Relaxed structures: Ia-3 Gd2O3(110) on Fm-3m NaCl(110)

1 cell of Gd2O3(110) on 4 of NaCl(110), with [1-11] along [1-1-1]; the film is strained by +3.6% and +3.6% in the plane and −2.3% along its normal. The learned potential PET-MAD placed the film on the substrate, for up to three pairs of terminations. DFT then relaxed up to 6 Å on each side of the interface, with the rest of the substrate held and the rest of the film rigid, and the same atoms of each slab alone.

The interface (40 Cl, 40 Gd, 40 Na and 60 O atoms), relaxed in r2SCAN+rVV10:
180
Lattice="7.8509 5.5514 0 -7.8509 5.5514 0 0 0 50.4" pbc="T T F"
Cl -5.883 5.551 6.796
Cl -1.958 5.551 6.796
Cl 1.968 5.551 6.796
Cl 5.893 5.551 6.796
Na -1.967 2.779 6.996
Na 1.958 2.779 6.996
Na -1.967 8.33 6.996
Na 1.958 8.33 6.996
Na -7.845 5.554 8.714
Na -3.919 5.554 8.714
Na 0.006 5.554 8.714
Na 3.932 5.554 8.714
Cl -3.927 2.776 8.809
Cl -0.001 2.776 8.809
Cl 3.924 2.776 8.809
Cl -0.001 8.328 8.809
Cl -5.887 5.551 10.735
Cl -1.962 5.551 10.735
Cl 1.964 5.551 10.735
Cl 5.889 5.551 10.735
Na -1.966 2.776 10.783
Na 1.959 2.776 10.783
Na -1.966 8.328 10.783
Na 1.959 8.328 10.783
Na 0 0 12.717
Cl -3.925 2.776 12.717
Cl 0 2.776 12.717
Cl 3.925 2.776 12.717
Na -3.926 5.551 12.717
Na 0 5.551 12.717
Na 3.926 5.551 12.717
Cl 0 8.327 12.717
Na -1.963 2.776 14.68
Na 1.963 2.776 14.68
Cl -5.888 5.551 14.68
Cl -1.963 5.551 14.68
Cl 1.963 5.551 14.68
Cl 5.888 5.551 14.68
Na -1.963 8.327 14.68
Na 1.963 8.327 14.68
Na 0 0 16.643
Cl -3.925 2.776 16.643
Cl 0 2.776 16.643
Cl 3.925 2.776 16.643
Na -3.926 5.551 16.643
Na 0 5.551 16.643
Na 3.926 5.551 16.643
Cl 0 8.327 16.643
Na -1.963 2.776 18.605
Na 1.963 2.776 18.605
Cl -5.888 5.551 18.605
Cl -1.963 5.551 18.605
Cl 1.963 5.551 18.605
Cl 5.888 5.551 18.605
Na -1.963 8.327 18.605
Na 1.963 8.327 18.605
Cl 0.001 2.767 20.575
Cl 3.94 2.818 20.563
Na -3.944 5.569 20.558
Na 0.082 5.556 20.563
Na 3.946 5.564 20.646
Na 7.789 5.55 20.612
Cl 0.018 8.342 20.58
Cl 3.929 8.316 20.585
Cl -1.896 5.571 22.308
Cl -5.946 5.567 22.426
Na -1.966 2.788 22.491
Na 1.978 2.768 22.457
Na -1.924 8.33 22.488
Na 1.989 8.344 22.522
Cl 2.03 5.593 22.621
Cl 5.831 5.584 22.739
Cl -3.91 7.74 24.38
Cl -0.014 3.287 24.527
Cl 0.171 8.765 24.634
Cl -3.797 3.299 24.667
Na -1.965 5.407 24.857
Na -5.667 5.277 25.017
Na 1.998 5.123 25.244
Na 6.12 5.01 25.377
O -1.822 6.321 26.863
O 1.933 6.82 26.917
Gd 0.457 2.295 26.963
O -1.611 1.185 27.082
O 2.34 3.652 27.097
O -5.845 6.307 27.097
Gd 4.06 7.536 27.113
Gd -3.775 7.68 27.096
Gd -0.187 7.841 27.235
O -2.151 9.166 27.216
O -3.706 3.692 28.446
O -0.076 3.645 28.616
Gd 1.835 5.201 28.591
O 0.308 9.599 28.717
Gd 6.073 5.143 28.772
Gd -1.853 5.175 28.796
O 3.941 6.256 28.946
Gd -5.5 5.123 29.011
O -3.646 6.621 29.098
O -0.03 6.595 29.131
O 2.157 4.018 30.518
Gd 4.347 7.944 30.486
O -2.077 9.14 30.513
O -1.499 1.065 30.644
Gd 0.125 2.721 30.698
O -6.107 6.596 30.696
Gd 0.122 8.332 30.672
O -1.928 4.009 30.842
O 2.354 9.142 30.833
Gd -4.072 7.956 30.892
O 0.253 6.611 32.202
Gd 5.731 5.15 32.287
O 3.888 6.681 32.286
O -3.633 6.284 32.415
Gd -5.755 5.171 32.511
Gd 2.094 5.172 32.511
O -0.034 9.611 32.609
O 0.298 3.663 32.735
Gd -1.543 5.195 32.735
O 3.93 3.734 32.821
Gd 0.413 7.938 34.14
O 6.075 6.32 34.199
O -6.015 6.744 34.191
O 2.42 9.29 34.314
O -2.147 3.733 34.412
Gd -3.788 7.568 34.361
Gd 4.063 7.611 34.363
O 2.041 6.303 34.527
O -1.561 6.733 34.532
Gd -0.15 2.396 34.585
O 4.189 3.726 35.904
Gd -6.042 5.201 35.986
O -0.045 9.21 35.985
O 0.288 4.065 36.122
Gd -1.833 5.174 36.214
Gd 6.022 5.172 36.213
O -3.956 6.281 36.306
Gd 2.383 5.143 36.439
O 4.235 6.685 36.442
O -0.001 1.067 36.521
Gd -3.514 7.951 37.842
O -2.106 3.615 37.894
O -5.705 4.039 37.899
O -1.518 6.612 38.015
Gd 0.126 2.778 38.065
O 1.77 6.603 38.112
Gd 0.124 8.285 38.064
O 2.352 3.601 38.235
O -1.889 9.576 38.228
Gd 3.773 7.957 38.285
O 0.216 1.077 39.549
Gd -2.134 5.143 39.636
O -3.987 6.665 39.614
Gd -5.759 5.178 39.831
O 4.23 6.277 39.79
O -0.037 4.096 39.926
Gd 2.105 5.174 39.851
Gd 6.333 5.231 40.041
O 0.307 9.256 40.103
O -3.943 3.715 40.174
Gd 0.406 2.47 41.495
O -1.774 6.401 41.468
O 1.827 6.761 41.545
O 2.386 3.722 41.589
Gd -3.821 7.641 41.696
O -5.812 6.349 41.793
Gd 4.043 7.535 41.809
O -2.129 9.306 41.775
O -1.57 1.183 41.889
Gd -0.092 8.044 42.063
O -3.741 3.785 43.115
O -0.092 3.826 43.117
Gd 1.705 5.281 43.184
Gd 6.009 5.19 43.321
Gd -1.79 5.284 43.322
O 3.912 5.867 43.441
O 0.308 9.878 43.385
Gd -5.341 5.13 43.48
O -3.696 6.581 43.629
O -0.027 6.556 43.702

The strained slab of Ia-3 Gd2O3(110) alone (40 Gd and 60 O atoms), relaxed in r2SCAN+rVV10:
100
Lattice="7.8509 5.5514 0 -7.8509 5.5514 0 0 0 30.24" pbc="T T F"
O -1.864 6.315 6.645
Gd 0.513 2.316 6.759
O 2.356 3.612 6.829
O 1.898 7.018 6.764
Gd 4.056 7.513 6.943
Gd -3.755 7.59 6.943
O -1.583 1.361 6.951
O -5.858 6.375 7.026
Gd -0.231 7.819 7.092
O -2.178 9.09 7.11
O -3.706 3.692 8.226
Gd 1.848 5.195 8.28
O -0.021 3.661 8.392
Gd 6.112 5.165 8.5
O 0.306 9.607 8.523
Gd -1.848 5.141 8.553
O 3.946 6.267 8.689
Gd -5.508 5.109 8.825
O -3.617 6.614 8.909
O -0.062 6.596 8.909
O 2.177 4.061 10.266
Gd 4.367 7.951 10.277
O -2.065 9.167 10.304
O -1.494 1.082 10.424
Gd 0.146 2.733 10.476
O -6.094 6.614 10.496
Gd 0.117 8.346 10.471
O -1.915 4.013 10.618
O 2.364 9.138 10.636
Gd -4.055 7.988 10.675
O 0.266 6.627 11.983
Gd 5.743 5.165 12.068
O 3.9 6.697 12.067
O -3.621 6.299 12.197
Gd -5.743 5.187 12.292
Gd 2.106 5.188 12.292
O -0.021 9.627 12.39
O 0.311 3.679 12.516
Gd -1.531 5.211 12.516
O 3.942 3.749 12.602
Gd 0.426 7.954 13.922
O 6.088 6.335 13.98
O -6.003 6.76 13.972
Gd -3.776 7.584 14.142
Gd 4.075 7.626 14.144
O 2.432 9.305 14.095
O -2.134 3.749 14.193
O 2.054 6.318 14.309
O -1.548 6.748 14.313
Gd -0.137 2.411 14.366
O 4.202 3.741 15.685
Gd -6.029 5.217 15.767
O -0.033 9.226 15.766
O 0.301 4.081 15.903
Gd -1.82 5.19 15.995
Gd 6.034 5.188 15.994
O -3.944 6.297 16.087
Gd 2.395 5.159 16.22
O 4.247 6.7 16.223
O 0.011 1.083 16.302
Gd -3.501 7.966 17.623
O -2.094 3.631 17.675
O -5.692 4.054 17.68
Gd 0.139 2.794 17.846
O -1.505 6.628 17.796
Gd 0.137 8.301 17.845
O 1.783 6.619 17.893
O 2.364 3.616 18.016
O -1.877 9.591 18.009
Gd 3.785 7.973 18.066
O 0.228 1.093 19.33
Gd -2.122 5.158 19.417
O -3.975 6.681 19.395
Gd -5.747 5.194 19.612
Gd 2.117 5.189 19.632
O 4.243 6.293 19.571
O -0.025 4.111 19.707
Gd 6.345 5.246 19.822
O 0.319 9.271 19.884
O -3.931 3.731 19.955
O -1.761 6.417 21.249
Gd 0.418 2.486 21.276
O 1.84 6.777 21.326
O 2.398 3.737 21.37
Gd -3.808 7.656 21.477
O -5.8 6.365 21.575
Gd 4.056 7.551 21.59
O -2.117 9.321 21.556
O -1.558 1.198 21.67
Gd -0.08 8.06 21.845
O -3.728 3.801 22.896
O -0.079 3.842 22.898
Gd 1.718 5.296 22.965
Gd 6.022 5.206 23.103
Gd -1.778 5.3 23.104
O 3.924 5.882 23.222
O 0.32 9.894 23.166
Gd -5.328 5.146 23.261
O -3.683 6.596 23.41
O -0.015 6.571 23.483

The interface (40 Cl, 40 Gd, 40 Na and 60 O atoms), relaxed in r2SCAN+rVV10:
180
Lattice="7.8509 5.5514 0 -7.8509 5.5514 0 0 0 50.4" pbc="T T F"
Cl -5.883 5.551 6.831
Cl -1.958 5.551 6.831
Cl 1.968 5.551 6.831
Cl 5.893 5.551 6.831
Na -1.967 2.779 7.031
Na 1.958 2.779 7.031
Na -1.967 8.33 7.031
Na 1.958 8.33 7.031
Na -7.845 5.554 8.75
Na -3.919 5.554 8.75
Na 0.006 5.554 8.75
Na 3.932 5.554 8.75
Cl -3.927 2.776 8.844
Cl -0.001 2.776 8.844
Cl 3.924 2.776 8.844
Cl -0.001 8.328 8.844
Na -1.966 2.776 10.818
Na 1.959 2.776 10.818
Cl -5.887 5.551 10.77
Cl -1.962 5.551 10.77
Cl 1.964 5.551 10.77
Cl 5.889 5.551 10.77
Na -1.966 8.328 10.818
Na 1.959 8.328 10.818
Na 0 0 12.752
Cl -3.925 2.776 12.752
Cl 0 2.776 12.752
Cl 3.925 2.776 12.752
Na -3.926 5.551 12.752
Na 0 5.551 12.752
Na 3.926 5.551 12.752
Cl 0 8.327 12.752
Na -1.963 2.776 14.715
Na 1.963 2.776 14.715
Cl -5.888 5.551 14.715
Cl -1.963 5.551 14.715
Cl 1.963 5.551 14.715
Cl 5.888 5.551 14.715
Na -1.963 8.327 14.715
Na 1.963 8.327 14.715
Na 0 0 16.678
Cl -3.925 2.776 16.678
Cl 0 2.776 16.678
Cl 3.925 2.776 16.678
Na -3.926 5.551 16.678
Na 0 5.551 16.678
Na 3.926 5.551 16.678
Cl 0 8.327 16.678
Na -1.963 2.776 18.64
Na 1.963 2.776 18.64
Cl -5.888 5.551 18.64
Cl -1.963 5.551 18.64
Cl 1.963 5.551 18.64
Cl 5.888 5.551 18.64
Na -1.963 8.327 18.64
Na 1.963 8.327 18.64
Cl 0.016 2.744 20.586
Cl 3.932 2.784 20.6
Na -3.987 5.542 20.602
Na 0.04 5.538 20.613
Cl 0 8.326 20.614
Cl 3.91 8.303 20.585
Na 3.96 5.547 20.669
Na -0.011 11.088 20.665
Cl -1.999 5.488 22.363
Na -1.958 2.728 22.459
Na 1.992 2.805 22.485
Na -1.967 8.27 22.524
Na 1.946 8.372 22.508
Cl -5.936 5.547 22.63
Cl 2.011 5.552 22.588
Cl 5.937 5.474 22.712
Cl 0.013 3.074 24.429
Cl 3.969 8.074 24.45
Cl -3.925 7.909 24.58
Cl -0.219 7.799 24.688
Na -2.058 5.603 24.919
Na 1.941 6.346 25.126
Na -6.042 6.192 25.238
Na 5.673 5.71 25.38
O -5.891 4.51 26.808
O -2.19 4.555 26.908
Gd -0.499 3.007 27.044
Gd -4.093 3.166 27.119
O -1.984 9.541 27.067
O 1.646 2.064 27.247
Gd 3.804 3.056 27.217
O -2.144 1.621 27.322
O 2.044 7.199 27.304
Gd 0.192 8.726 27.279
Gd -5.786 5.882 28.636
O 3.516 4.657 28.691
O -0.054 4.281 28.781
Gd 5.749 5.464 28.822
O -3.725 7.218 28.84
Gd -2.063 5.553 28.9
O -0.428 7.22 28.945
O 0.111 10.223 29.039
O -4.108 4.282 29.079
Gd 1.562 5.929 29.086
O -1.957 1.663 30.414
O 1.664 1.612 30.531
Gd 3.49 3.145 30.56
O 1.996 7.568 30.654
Gd -0.139 8.652 30.736
Gd -0.121 3.108 30.776
O 5.587 4.2 30.831
Gd -3.759 3.07 30.964
O -1.906 4.595 30.986
O 1.744 4.55 31.059
Gd 6.047 5.873 32.361
O -0.396 7.089 32.413
O -3.995 7.512 32.418
O 0.192 10.086 32.534
O -4.371 4.526 32.631
Gd -6.017 6.207 32.583
Gd 1.836 6.252 32.584
O -0.179 1.947 32.747
Gd -2.368 5.879 32.804
O 4.062 7.074 32.754
O 1.963 4.534 34.125
O 5.597 4.603 34.209
Gd -0.41 8.623 34.21
O -1.924 4.206 34.339
Gd -4.045 3.093 34.434
Gd 3.803 3.095 34.435
O 1.676 7.534 34.532
O 2.008 1.586 34.658
Gd 0.167 3.117 34.658
O -2.211 7.207 34.744
O -4.306 4.666 36.114
Gd 2.123 5.86 36.064
O -0.066 9.793 36.122
O 4.13 7.212 36.237
O -0.437 1.655 36.335
Gd -2.079 5.49 36.284
Gd 5.772 5.533 36.286
O 3.751 4.225 36.451
O 0.149 4.655 36.455
Gd -6.291 5.869 36.508
O -1.952 7.2 37.827
Gd -4.332 3.124 37.909
O 1.665 7.133 37.908
O 1.998 1.987 38.045
Gd -0.123 3.096 38.137
Gd -0.119 8.646 38.136
O -2.247 4.204 38.229
Gd 4.092 3.065 38.362
O -6.143 4.541 38.445
O 5.944 4.607 38.365
Gd -1.805 5.893 39.711
O -0.405 1.513 39.754
O 3.9 7.468 39.757
O 0.234 4.533 39.885
Gd 1.842 6.191 39.906
Gd -5.982 6.261 39.921
O 3.471 4.546 39.967
Gd 5.458 5.866 40.104
O -3.798 7.084 40.079
O -0.185 7.523 40.12
O -5.798 4.507 41.444
O -2.254 4.509 41.432
Gd -0.371 3.011 41.551
O -1.97 9.7 41.664
O 1.67 1.965 41.835
Gd -4.02 3.054 41.813
Gd 3.724 3.059 41.87
O 2.019 7.134 41.967
O -2.176 1.587 42.141
Gd 0.138 8.646 42.083
Gd -5.628 5.71 43.244
O -3.701 6.986 43.23
O -0.039 4.27 43.31
O 3.554 4.819 43.393
Gd 5.777 5.394 43.378
Gd -2.126 5.504 43.371
Gd 1.449 5.743 43.529
O -0.369 7.042 43.48
O 0.08 10.483 43.565
O -3.997 4.237 43.672

The strained slab of Ia-3 Gd2O3(110) alone (40 Gd and 60 O atoms), relaxed in r2SCAN+rVV10:
100
Lattice="7.8509 5.5514 0 -7.8509 5.5514 0 0 0 30.24" pbc="T T F"
O -5.872 4.481 6.635
O -2.196 4.545 6.71
Gd -0.53 3.074 6.852
O -1.947 9.359 6.916
O 1.65 2.239 6.993
Gd 3.799 3.116 7.03
Gd -4.096 3.201 7.021
O 2.057 7.271 7.235
Gd 0.241 8.738 7.17
O -2.132 1.732 7.279
Gd -5.802 5.956 8.329
O 3.544 4.65 8.5
O -0.092 4.261 8.591
Gd 5.768 5.458 8.595
O -3.766 7.239 8.609
Gd -2.076 5.567 8.694
O -0.423 7.197 8.8
O 0.131 10.223 8.835
O -4.129 4.316 8.9
Gd 1.555 5.929 8.908
O -1.965 1.635 10.248
O 1.655 1.6 10.317
Gd 3.485 3.133 10.37
O 1.996 7.56 10.481
Gd -0.138 3.083 10.583
O 5.595 4.189 10.626
Gd -0.139 8.646 10.566
Gd -3.763 3.059 10.778
O -1.919 4.59 10.785
O 1.743 4.533 10.865
Gd 6.044 5.861 12.171
O -0.399 7.077 12.224
O -3.998 7.5 12.229
O 0.189 10.073 12.345
O -4.374 4.513 12.442
Gd -6.02 6.195 12.393
Gd 1.833 6.239 12.395
O -0.182 1.934 12.558
Gd -2.371 5.867 12.614
O 4.059 7.062 12.565
O 1.96 4.521 13.936
O 5.594 4.591 14.02
Gd -0.414 8.611 14.021
O -1.927 4.194 14.149
Gd -4.048 3.081 14.245
Gd 3.8 3.082 14.245
O 1.673 7.521 14.343
O 2.005 1.573 14.469
Gd 0.164 3.105 14.469
O -2.214 7.195 14.555
O -4.309 4.654 15.925
Gd 2.12 5.848 15.874
O -0.069 9.781 15.933
O 4.127 7.199 16.048
O -0.44 1.643 16.146
Gd -2.082 5.478 16.094
Gd 5.769 5.52 16.097
O 3.748 4.213 16.261
O 0.146 4.643 16.266
Gd -6.294 5.857 16.319
O -1.955 7.187 17.638
Gd -4.335 3.111 17.72
O 1.662 7.12 17.719
O 1.995 1.975 17.856
Gd -0.126 3.084 17.948
Gd -0.123 8.633 17.947
O -2.25 4.191 18.04
Gd 4.089 3.053 18.173
O 5.941 4.595 18.176
O -6.146 4.528 18.255
Gd -1.808 5.881 19.522
O -0.407 1.501 19.565
O 3.897 7.456 19.568
O 0.231 4.521 19.696
Gd -5.985 6.249 19.731
Gd 1.839 6.179 19.717
O 3.468 4.534 19.777
Gd 5.455 5.853 19.915
O -3.8 7.071 19.89
O -0.188 7.51 19.93
O -2.257 4.497 21.243
O -5.801 4.495 21.255
Gd -0.374 2.999 21.361
O -1.973 9.688 21.475
O 1.667 1.953 21.646
Gd -4.023 3.042 21.624
Gd 3.721 3.047 21.681
O 2.016 7.122 21.778
Gd 0.135 8.633 21.894
O -2.179 1.574 21.951
O -3.704 6.973 23.041
O -0.042 4.257 23.121
Gd -5.631 5.697 23.055
O 3.551 4.807 23.204
Gd 5.774 5.381 23.189
Gd -2.129 5.492 23.182
Gd 1.445 5.731 23.34
O -0.372 7.03 23.291
O 0.077 10.47 23.376
O -4 4.224 23.483
